Relaxed crystal structures

MnNiRhSn (F-43m), relaxed in PBE:
{"group": "F-43m", "cell": {"a": 6.196}, "sites": [["Rh", "4c", 0.25, 0.25, 0.25], ["Ni", "4d", 0.75, 0.75, 0.75], ["Mn", "4a", 0, 0, 0], ["Sn", "4b", 0.5, 0.5, 0.5]]}

Mn2Ni4RhCu (I4/mmm), relaxed in PBE:
{"group": "I4/mmm", "cell": {"a": 5.146, "c": 7.212}, "sites": [["Mn", "4c", 0, 0.5, 0], ["Rh", "2a", 0, 0, 0], ["Cu", "2b", 0, 0, 0.5], ["Ni", "8f", 0.25, 0.25, 0.25]]}
